Relaxed crystal structures

NiBe4Ge (F-43m), relaxed in r2SCAN:
{"group": "F-43m", "cell": {"a": 6.076}, "sites": [["Ge", "4a", 0, 0, 0], ["Ni", "4c", 0.25, 0.25, 0.25], ["Be", "16e", 0.6235, 0.6235, 0.6235]]}

Ni4Be3Ge (P4/mmm), relaxed in r2SCAN:
{"group": "P4/mmm", "cell": {"a": 2.636, "c": 11.073}, "sites": [["Ge", "1a", 0, 0, 0], ["Ni", "2h", 0.5, 0.5, 0.1511], ["Be", "2g", 0, 0, 0.2703], ["Ni", "2h", 0.5, 0.5, 0.3849], ["Be", "1b", 0, 0, 0.5]]}

Ni4Be3Ge (Im-3m), relaxed in r2SCAN:
{"group": "Im-3m", "cell": {"a": 5.373}, "sites": [["Ge", "2a", 0, 0, 0], ["Be", "6b", 0, 0.5, 0.5], ["Ni", "8c", 0.25, 0.25, 0.25]]}

Ni4Be3Ge (P4/mmm), relaxed in PBEsol:
{"group": "P4/mmm", "cell": {"a": 2.633, "c": 11.034}, "sites": [["Ge", "1a", 0, 0, 0], ["Ni", "2h", 0.5, 0.5, 0.1516], ["Be", "2g", 0, 0, 0.2704], ["Ni", "2h", 0.5, 0.5, 0.3849], ["Be", "1b", 0, 0, 0.5]]}

Co2Ni2Be3Ge (R-3m), relaxed in r2SCAN:
{"group": "R-3m", "cell": {"a": 3.769, "c": 18.522}, "sites": [["Ge", "3a", 0, 0, 0], ["Ni", "6c", 0, 0, 0.1285], ["Be", "6c", 0, 0, 0.2482], ["Co", "6c", 0, 0, 0.3788], ["Be", "3b", 0, 0, 0.5]]}

NiRu2Be2Ge (P-3m1), relaxed in r2SCAN:
{"group": "P-3m1", "cell": {"a": 3.991, "c": 4.822}, "sites": [["Ge", "1a", 0, 0, 0], ["Ni", "1b", 0, 0, 0.5], ["Ru", "2d", "1/3", "2/3", 0.1873], ["Be", "2d", "1/3", "2/3", 0.6635]]}

BaNiGeN (P4/nmm), relaxed in r2SCAN:
{"group": "P4/nmm", "origin": 2, "cell": {"a": 4.028, "c": 9.043}, "sites": [["Ba", "2c", 0.25, 0.25, 0.3486], ["Ni", "2a", 0.75, 0.25, 0], ["Ge", "2c", 0.25, 0.25, 0.8577], ["N", "2c", 0.25, 0.25, 0.6571]]}

LaNiGeN (P4/nmm), relaxed in r2SCAN:
{"group": "P4/nmm", "origin": 2, "cell": {"a": 3.849, "c": 8.657}, "sites": [["La", "2c", 0.25, 0.25, 0.346], ["Ni", "2a", 0.75, 0.25, 0], ["Ge", "2c", 0.25, 0.25, 0.8481], ["N", "2c", 0.25, 0.25, 0.6261]]}
